Relaxed structures from a DFT study of the Ru vacancy at the top of the slip by 1/3[1-100] on (0001) in Ru (P63/mmc)

They can include metastable forms and reference structures, such as a clean host or a free molecule. Learned potentials proposed many of the starting structures, and made any amorphous part.

A guest at one site (Ru119), relaxed in r2SCAN with the slip held:
119
Lattice="8.1128 -4.6839 0 0 9.3679 0 0 0.8743 21.4274" pbc="T T T"
Ru 5.408 -1.561 0.998
Ru 1.353 0.78 1.003
Ru 4.055 0.78 1.003
Ru 6.762 0.78 1.001
Ru 0.001 3.122 1.013
Ru 2.704 3.122 0.992
Ru 5.408 3.122 1.013
Ru 1.351 5.466 1.002
Ru 4.057 5.466 1.002
Ru 6.759 5.464 1.001
Ru 0.001 7.807 0.998
Ru 2.704 7.81 1.012
Ru 0.008 1.556 3.144
Ru 5.4 1.556 3.144
Ru 1.359 3.9 3.146
Ru 4.049 3.9 3.146
Ru 0 6.247 3.146
Ru 2.704 6.25 3.15
Ru 5.408 6.247 3.146
Ru 4.055 -0.772 3.159
Ru 6.761 -0.786 3.154
Ru 2.704 1.562 3.155
Ru 6.76 3.898 3.154
Ru 1.353 8.596 3.159
Ru 5.41 -1.562 5.262
Ru 1.386 0.801 5.297
Ru 4.023 0.801 5.297
Ru 6.766 0.772 5.255
Ru 0.015 3.113 5.273
Ru 2.704 3.1 5.262
Ru 5.394 3.113 5.273
Ru 8.112 3.122 5.262
Ru 1.354 5.468 5.258
Ru 4.054 5.468 5.258
Ru 6.755 5.456 5.255
Ru 2.704 7.821 5.283
Ru 0.01 6.237 7.349
Ru 5.399 6.237 7.349
Ru 8.071 -3.129 7.354
Ru 4.059 -0.757 7.399
Ru 6.767 -0.787 7.364
Ru 5.451 1.555 7.354
Ru 1.347 3.906 7.375
Ru 4.061 3.906 7.375
Ru 6.754 3.897 7.364
Ru 2.704 6.234 7.365
Ru 1.35 8.611 7.399
Ru 2.704 -0.706 9.649
Ru 1.379 1.66 9.587
Ru 4.03 1.66 9.587
Ru 2.704 3.987 9.64
Ru 6.725 -3.026 9.669
Ru 5.414 -0.68 9.671
Ru 6.797 1.658 9.669
Ru 0.005 3.989 9.658
Ru 5.404 3.989 9.658
Ru 8.107 4.004 9.671
Ru 1.327 6.345 9.668
Ru 4.082 6.345 9.668
Ru 0.021 2.423 11.728
Ru 2.704 2.435 11.744
Ru 5.388 2.423 11.728
Ru 5.411 -2.244 11.772
Ru 1.361 0.101 11.755
Ru 4.048 0.101 11.755
Ru 6.763 0.093 11.769
Ru 8.111 2.44 11.772
Ru 1.355 4.779 11.765
Ru 4.054 4.779 11.765
Ru 6.758 4.777 11.769
Ru 2.704 7.121 11.763
Ru 6.765 -3.027 13.88
Ru 2.704 -0.686 13.882
Ru 5.406 -0.683 13.879
Ru 1.356 1.656 13.88
Ru 4.052 1.656 13.88
Ru 6.757 1.657 13.88
Ru 0.001 3.992 13.875
Ru 2.704 3.991 13.876
Ru 5.408 3.992 13.875
Ru 1.352 6.339 13.885
Ru 4.056 6.339 13.885
Ru 0.003 8.685 13.879
Ru 5.41 -2.248 16.029
Ru 1.352 0.094 16.032
Ru 4.057 0.094 16.032
Ru 6.762 0.092 16.029
Ru 0.001 2.436 16.025
Ru 2.704 2.437 16.035
Ru 5.408 2.436 16.025
Ru 8.112 2.436 16.029
Ru 1.351 4.777 16.031
Ru 4.057 4.777 16.031
Ru 6.76 4.776 16.029
Ru 2.704 7.121 16.029
Ru 6.761 -3.029 18.167
Ru 2.704 -0.686 18.169
Ru 5.407 -0.686 18.164
Ru 1.352 1.655 18.165
Ru 4.056 1.655 18.165
Ru 6.76 1.655 18.167
Ru 0 3.996 18.167
Ru 2.704 3.998 18.158
Ru 5.409 3.996 18.167
Ru 1.351 6.339 18.167
Ru 4.058 6.339 18.167
Ru 0.001 8.682 18.164
Ru 5.409 -2.248 20.292
Ru 1.353 0.093 20.293
Ru 4.056 0.093 20.293
Ru 6.762 0.092 20.294
Ru 0.002 2.437 20.287
Ru 2.704 2.437 20.304
Ru 5.406 2.437 20.287
Ru 1.353 4.776 20.29
Ru 4.056 4.776 20.29
Ru 6.759 4.776 20.294
Ru -0.001 7.12 20.292
Ru 2.704 7.122 20.29

A guest at one site (Ru119), relaxed in r2SCAN with the slip held:
119
Lattice="8.1128 -4.6839 0 0 9.3679 0 0 0.8743 21.4274" pbc="T T T"
Ru 5.407 -1.561 1.007
Ru 8.112 -1.566 1.007
Ru 1.352 0.781 1.018
Ru 4.053 0.784 1.001
Ru 6.76 0.782 1.001
Ru 2.706 3.118 1.007
Ru 5.411 3.123 1.007
Ru 1.352 5.463 1.007
Ru 4.057 5.466 1.001
Ru 6.764 5.468 1.001
Ru 0.004 7.807 1.003
Ru 2.7 7.807 1.003
Ru 6.757 -0.776 3.143
Ru 0.031 1.543 3.142
Ru 2.674 1.543 3.142
Ru 5.412 1.563 3.145
Ru 4.06 3.908 3.143
Ru 0.002 6.241 3.147
Ru 2.702 6.241 3.147
Ru 5.405 6.247 3.145
Ru 1.352 8.622 3.142
Ru 4.045 -0.779 3.155
Ru 1.352 3.895 3.156
Ru 6.772 3.905 3.155
Ru 5.41 -1.563 5.259
Ru 4.036 0.774 5.258
Ru 6.765 0.784 5.261
Ru 0.009 3.111 5.259
Ru 2.695 3.111 5.259
Ru 5.407 3.121 5.259
Ru 1.352 5.467 5.27
Ru 4.052 5.468 5.261
Ru 6.781 5.458 5.258
Ru 0.01 7.821 5.27
Ru 2.694 7.821 5.27
Ru 0.029 1.515 7.318
Ru 2.676 1.515 7.318
Ru 1.352 8.727 7.32
Ru 4.059 -0.781 7.35
Ru 6.766 -0.782 7.357
Ru 5.43 1.555 7.357
Ru 8.107 1.558 7.381
Ru 1.352 3.879 7.362
Ru 4.051 3.902 7.357
Ru 6.758 3.903 7.35
Ru 2.71 6.242 7.381
Ru 5.387 6.239 7.357
Ru 6.797 -3.022 9.605
Ru 4.02 1.662 9.605
Ru 2.694 -0.706 9.653
Ru 5.415 -0.685 9.657
Ru 8.109 -0.68 9.671
Ru 1.352 1.673 9.672
Ru 6.755 1.655 9.671
Ru 2.708 4.004 9.671
Ru 5.402 3.999 9.657
Ru 1.352 6.328 9.667
Ru 4.062 6.339 9.671
Ru 0.01 8.662 9.653
Ru 4.052 0.097 11.746
Ru 6.765 4.781 11.746
Ru 5.414 -2.249 11.763
Ru 8.112 -2.249 11.764
Ru 1.352 0.092 11.76
Ru 6.757 0.093 11.765
Ru 2.705 2.435 11.764
Ru 5.403 2.435 11.763
Ru 8.112 2.434 11.769
Ru 1.352 4.779 11.771
Ru 4.06 4.777 11.765
Ru 2.705 7.118 11.769
Ru 6.761 -3.03 13.882
Ru 2.705 -0.685 13.884
Ru 5.404 -0.686 13.883
Ru 1.352 1.652 13.892
Ru 4.056 1.654 13.882
Ru 6.757 1.656 13.885
Ru 0 3.996 13.886
Ru 2.705 3.996 13.886
Ru 5.413 3.998 13.883
Ru 1.352 6.339 13.89
Ru 4.06 6.339 13.885
Ru 0 8.683 13.884
Ru 5.409 -2.249 16.034
Ru 1.352 0.092 16.029
Ru 4.057 0.093 16.035
Ru 6.76 0.094 16.029
Ru 0 2.436 16.03
Ru 2.704 2.436 16.03
Ru 5.408 2.435 16.034
Ru 8.11 2.436 16.036
Ru 1.352 4.778 16.037
Ru 4.057 4.777 16.029
Ru 6.761 4.777 16.035
Ru 2.707 7.12 16.036
Ru 6.763 -3.03 18.163
Ru 2.702 -0.686 18.166
Ru 5.408 -0.686 18.173
Ru 1.352 1.655 18.176
Ru 4.054 1.654 18.163
Ru 6.76 1.655 18.172
Ru -0.001 3.996 18.164
Ru 2.705 3.996 18.164
Ru 5.409 3.998 18.173
Ru 1.352 6.337 18.17
Ru 4.057 6.339 18.172
Ru 0.002 8.682 18.166
Ru 5.41 -2.249 20.294
Ru 1.352 0.094 20.296
Ru 4.053 0.094 20.305
Ru 6.762 0.094 20.294
Ru 0.001 2.437 20.295
Ru 2.703 2.437 20.295
Ru 5.407 2.435 20.294
Ru 1.352 4.774 20.306
Ru 4.055 4.778 20.294
Ru 6.764 4.778 20.305
Ru -0.001 7.119 20.294
Ru 2.705 7.119 20.294

A guest at one site (Ru119), relaxed in r2SCAN with the slip held:
119
Lattice="8.1128 -4.6839 0 0 9.3679 0 0 0.8743 21.4274" pbc="T T T"
Ru 5.413 -1.564 0.998
Ru 1.382 0.798 1.002
Ru 4.027 0.798 1.002
Ru 6.765 0.778 0.996
Ru 0.009 3.117 1.009
Ru 2.704 3.089 1.009
Ru 5.4 3.117 1.009
Ru 8.109 3.12 0.998
Ru 1.353 5.471 0.996
Ru 4.056 5.471 0.996
Ru 6.757 5.462 0.996
Ru 2.704 7.817 1.008
Ru 4.051 -0.769 3.14
Ru 6.759 -0.78 3.14
Ru 0.009 1.561 3.138
Ru 5.399 1.561 3.138
Ru 1.358 3.893 3.138
Ru 4.051 3.893 3.138
Ru 6.762 3.904 3.14
Ru 0 6.244 3.14
Ru 2.704 6.244 3.136
Ru 5.408 6.244 3.14
Ru 1.358 8.599 3.14
Ru 1.39 0.805 5.245
Ru 4.019 0.805 5.245
Ru 0.01 3.117 5.245
Ru 2.704 3.078 5.248
Ru 5.399 3.117 5.245
Ru 2.704 7.818 5.244
Ru 5.415 -1.566 5.257
Ru 6.764 0.775 5.256
Ru 8.107 3.118 5.257
Ru 1.356 5.473 5.254
Ru 4.053 5.473 5.254
Ru 6.757 5.459 5.256
Ru 4.067 -0.767 7.348
Ru 1.365 3.906 7.349
Ru 4.043 3.906 7.349
Ru 1.341 8.601 7.348
Ru 6.759 -0.787 7.35
Ru 0.003 1.551 7.35
Ru 2.704 1.562 7.36
Ru 5.406 1.551 7.35
Ru 6.763 3.897 7.35
Ru 0.001 6.241 7.36
Ru 5.408 6.241 7.36
Ru 2.704 6.253 7.355
Ru 6.761 -3.025 9.664
Ru 2.704 -0.695 9.652
Ru 5.411 -0.681 9.658
Ru 1.354 1.654 9.664
Ru 4.055 1.654 9.664
Ru 6.761 1.659 9.664
Ru 0.004 3.992 9.658
Ru 2.704 3.993 9.654
Ru 5.405 3.992 9.658
Ru 8.11 4.003 9.658
Ru 1.349 6.34 9.663
Ru 4.06 6.34 9.663
Ru 5.409 -2.247 11.767
Ru 1.353 0.092 11.766
Ru 4.055 0.092 11.766
Ru 6.762 0.094 11.767
Ru 0.001 2.436 11.769
Ru 2.704 2.437 11.772
Ru 5.407 2.436 11.769
Ru 1.352 4.777 11.765
Ru 4.056 4.777 11.765
Ru 6.759 4.778 11.767
Ru -0.001 7.121 11.767
Ru 2.704 7.12 11.768
Ru 6.761 -3.029 13.888
Ru 2.704 -0.687 13.889
Ru 5.408 -0.687 13.887
Ru 1.352 1.654 13.886
Ru 4.057 1.654 13.886
Ru 6.76 1.655 13.888
Ru 0.001 3.998 13.889
Ru 2.704 3.999 13.884
Ru 5.408 3.998 13.889
Ru 1.352 6.338 13.888
Ru 4.057 6.338 13.888
Ru 0 8.681 13.887
Ru 5.409 -2.248 16.037
Ru 1.351 0.094 16.033
Ru 4.057 0.094 16.033
Ru 6.762 0.093 16.039
Ru 0.002 2.436 16.032
Ru 2.704 2.435 16.043
Ru 5.407 2.436 16.032
Ru 1.353 4.778 16.032
Ru 4.055 4.778 16.032
Ru 6.759 4.777 16.039
Ru 0 7.119 16.037
Ru 2.704 7.121 16.037
Ru 6.761 -3.028 18.171
Ru 2.704 -0.684 18.179
Ru 5.408 -0.686 18.171
Ru 1.352 1.654 18.169
Ru 4.056 1.654 18.169
Ru 6.76 1.656 18.171
Ru 0.003 3.996 18.179
Ru 2.704 3.997 18.168
Ru 5.406 3.996 18.179
Ru 1.352 6.338 18.171
Ru 4.056 6.338 18.171
Ru 0.001 8.681 18.171
Ru 5.409 -2.248 20.292
Ru 1.352 0.099 20.3
Ru 4.056 0.099 20.3
Ru 6.762 0.092 20.3
Ru 0.006 2.433 20.298
Ru 2.704 2.437 20.303
Ru 5.403 2.433 20.298
Ru 1.358 4.775 20.298
Ru 4.051 4.775 20.298
Ru 6.759 4.776 20.3
Ru 0 7.12 20.292
Ru 2.704 7.121 20.298

A guest at one site (Ru119), relaxed in r2SCAN with the slip held:
119
Lattice="8.1128 -4.6839 0 0 9.3679 0 0 0.8743 21.4274" pbc="T T T"
Ru 5.408 -1.562 0.995
Ru 4.047 0.78 0.994
Ru 6.761 0.781 0.994
Ru 0.007 3.115 0.993
Ru 2.697 3.115 0.993
Ru 5.409 3.122 0.995
Ru 1.352 5.465 0.995
Ru 4.057 5.465 0.994
Ru 6.77 5.464 0.994
Ru 0.004 7.815 0.994
Ru 2.7 7.815 0.994
Ru 4.044 -0.773 3.128
Ru 6.755 -0.78 3.136
Ru 0.031 1.546 3.13
Ru 2.673 1.546 3.13
Ru 5.413 1.565 3.137
Ru 1.352 3.891 3.128
Ru 4.063 3.904 3.136
Ru 6.773 3.911 3.128
Ru 0 6.24 3.138
Ru 2.705 6.24 3.138
Ru 5.404 6.249 3.137
Ru 1.352 8.615 3.13
Ru 5.406 -1.559 5.246
Ru 8.112 -1.566 5.245
Ru 2.705 3.118 5.245
Ru 5.411 3.125 5.246
Ru 1.352 5.465 5.245
Ru 1.352 0.779 5.252
Ru 4.047 0.783 5.251
Ru 6.76 0.78 5.254
Ru 4.057 5.464 5.254
Ru 6.77 5.467 5.251
Ru 0.005 7.809 5.251
Ru 2.699 7.809 5.251
Ru 4.051 -0.778 7.348
Ru 1.352 3.899 7.338
Ru 6.766 3.906 7.348
Ru 8.109 -3.114 7.362
Ru 6.76 -0.782 7.355
Ru 2.708 1.57 7.362
Ru 5.41 1.559 7.354
Ru 4.057 3.902 7.355
Ru 0.003 6.24 7.36
Ru 2.702 6.24 7.36
Ru 5.407 6.243 7.354
Ru 1.352 8.589 7.363
Ru 6.759 -3.031 9.663
Ru 2.704 -0.688 9.667
Ru 5.41 -0.687 9.661
Ru 1.352 1.647 9.669
Ru 4.058 1.653 9.663
Ru 6.76 1.658 9.666
Ru 0 3.998 9.659
Ru 2.704 3.998 9.659
Ru 5.407 3.997 9.661
Ru 1.352 6.342 9.665
Ru 4.057 6.342 9.666
Ru 0.001 8.68 9.667
Ru 5.409 -2.248 11.77
Ru 1.352 0.093 11.769
Ru 4.057 0.093 11.771
Ru 6.762 0.093 11.768
Ru 0 2.437 11.766
Ru 2.704 2.437 11.766
Ru 5.408 2.436 11.77
Ru 8.112 2.435 11.772
Ru 1.352 4.778 11.769
Ru 4.055 4.777 11.768
Ru 6.76 4.777 11.771
Ru 2.705 7.119 11.772
Ru 6.763 -3.03 13.887
Ru 2.704 -0.687 13.888
Ru 5.407 -0.686 13.892
Ru 1.352 1.656 13.901
Ru 4.054 1.654 13.887
Ru 6.76 1.655 13.892
Ru 0.002 3.997 13.886
Ru 2.703 3.997 13.886
Ru 5.41 3.998 13.892
Ru 1.352 6.337 13.891
Ru 4.057 6.339 13.892
Ru 0 8.681 13.888
Ru 5.408 -2.25 16.037
Ru 1.352 0.092 16.035
Ru 4.054 0.095 16.048
Ru 6.761 0.094 16.037
Ru 0 2.437 16.036
Ru 2.704 2.437 16.036
Ru 5.409 2.434 16.037
Ru 1.352 4.777 16.048
Ru 4.056 4.778 16.037
Ru 6.763 4.779 16.048
Ru 0 7.119 16.038
Ru 2.705 7.119 16.038
Ru 6.767 -3.027 18.172
Ru 2.7 -0.684 18.175
Ru 5.407 -0.686 18.177
Ru 1.352 1.655 18.179
Ru 4.05 1.657 18.172
Ru 6.761 1.655 18.172
Ru 0 3.991 18.173
Ru 2.704 3.991 18.173
Ru 5.41 3.998 18.177
Ru 1.352 6.338 18.177
Ru 4.056 6.339 18.172
Ru 0.005 8.684 18.175
Ru 5.406 -2.245 20.29
Ru 1.352 0.127 20.298
Ru 4.045 0.1 20.305
Ru 6.755 0.095 20.29
Ru 0.029 2.42 20.299
Ru 2.675 2.42 20.299
Ru 5.411 2.439 20.29
Ru 1.352 4.766 20.3
Ru 4.062 4.779 20.29
Ru 6.772 4.784 20.305
Ru 0.002 7.114 20.29
Ru 2.702 7.114 20.29

A guest at one site (Ru119), relaxed in r2SCAN with the slip held:
119
Lattice="8.1128 -4.6839 0 0 9.3679 0 0 0.8743 21.4274" pbc="T T T"
Ru 5.407 -1.559 0.983
Ru 8.111 -1.566 0.986
Ru 1.352 0.78 0.979
Ru 4.051 0.785 0.987
Ru 6.76 0.78 0.989
Ru 2.706 3.117 0.986
Ru 5.411 3.125 0.983
Ru 1.352 5.463 0.982
Ru 4.057 5.464 0.989
Ru 6.766 5.469 0.987
Ru 0.005 7.808 0.986
Ru 2.699 7.808 0.986
Ru 4.053 -0.781 3.125
Ru 6.761 -0.779 3.134
Ru 0.001 1.561 3.135
Ru 2.704 1.561 3.135
Ru 5.408 1.56 3.137
Ru 1.352 3.901 3.124
Ru 4.056 3.905 3.134
Ru 6.764 3.903 3.125
Ru -0.001 6.246 3.135
Ru 2.705 6.246 3.135
Ru 5.409 6.244 3.137
Ru 1.352 8.587 3.137
Ru 5.407 -1.559 5.252
Ru 8.111 -1.562 5.255
Ru 1.352 0.782 5.25
Ru 4.053 0.778 5.259
Ru 6.761 0.783 5.253
Ru 2.706 3.122 5.255
Ru 5.41 3.124 5.252
Ru 1.352 5.462 5.253
Ru 4.057 5.466 5.253
Ru 6.764 5.462 5.259
Ru 0.003 7.806 5.262
Ru 2.701 7.806 5.262
Ru 8.103 -3.117 7.364
Ru 4.056 -0.784 7.361
Ru 6.762 -0.779 7.359
Ru 2.714 1.567 7.364
Ru 5.402 1.56 7.361
Ru 1.352 3.9 7.354
Ru 4.055 3.905 7.359
Ru 6.761 3.9 7.361
Ru 0.005 6.24 7.362
Ru 2.699 6.24 7.362
Ru 5.415 6.244 7.361
Ru 1.352 8.595 7.372
Ru 6.76 -3.03 9.665
Ru 2.706 -0.688 9.669
Ru 5.407 -0.683 9.673
Ru 1.352 1.644 9.67
Ru 4.057 1.654 9.665
Ru 6.761 1.656 9.672
Ru 0.002 3.997 9.662
Ru 2.702 3.997 9.662
Ru 5.411 4.001 9.673
Ru 8.111 3.996 9.669
Ru 1.352 6.343 9.673
Ru 4.057 6.339 9.672
Ru 5.41 -2.249 11.775
Ru 1.352 0.091 11.776
Ru 4.055 0.096 11.783
Ru 6.763 0.092 11.774
Ru 0.002 2.435 11.771
Ru 2.702 2.435 11.771
Ru 5.407 2.435 11.775
Ru 8.112 2.436 11.777
Ru 1.352 4.778 11.78
Ru 4.054 4.776 11.774
Ru 6.762 4.78 11.783
Ru 2.705 7.12 11.777
Ru 6.766 -3.025 13.895
Ru 2.701 -0.684 13.898
Ru 5.408 -0.685 13.899
Ru 1.352 1.654 13.901
Ru 4.051 1.659 13.895
Ru 6.76 1.653 13.891
Ru 0.001 3.992 13.895
Ru 2.704 3.992 13.895
Ru 5.409 3.999 13.899
Ru 1.352 6.338 13.9
Ru 4.057 6.337 13.891
Ru 0.003 8.684 13.898
Ru 5.406 -2.247 16.037
Ru 1.352 0.127 16.039
Ru 4.047 0.1 16.047
Ru 6.757 0.096 16.038
Ru 0.029 2.417 16.039
Ru 2.675 2.417 16.039
Ru 5.411 2.437 16.037
Ru 1.352 4.769 16.045
Ru 4.06 4.78 16.038
Ru 6.77 4.784 16.047
Ru 0 7.115 16.037
Ru 2.704 7.115 16.037
Ru 6.777 -3.03 18.165
Ru 2.697 -0.672 18.166
Ru 5.41 -0.688 18.166
Ru 4.04 1.654 18.165
Ru 6.76 1.655 18.166
Ru 0.01 3.983 18.164
Ru 2.695 3.983 18.164
Ru 5.407 3.996 18.166
Ru 1.352 6.341 18.166
Ru 4.057 6.339 18.166
Ru 0.008 8.696 18.166
Ru 5.404 -2.245 20.287
Ru 1.352 0.131 20.281
Ru 4.047 0.1 20.275
Ru 6.757 0.096 20.285
Ru 0.032 2.417 20.283
Ru 2.672 2.417 20.283
Ru 5.413 2.438 20.287
Ru 1.352 4.766 20.274
Ru 4.06 4.78 20.285
Ru 6.77 4.784 20.275
Ru 0 7.114 20.286
Ru 2.704 7.114 20.286
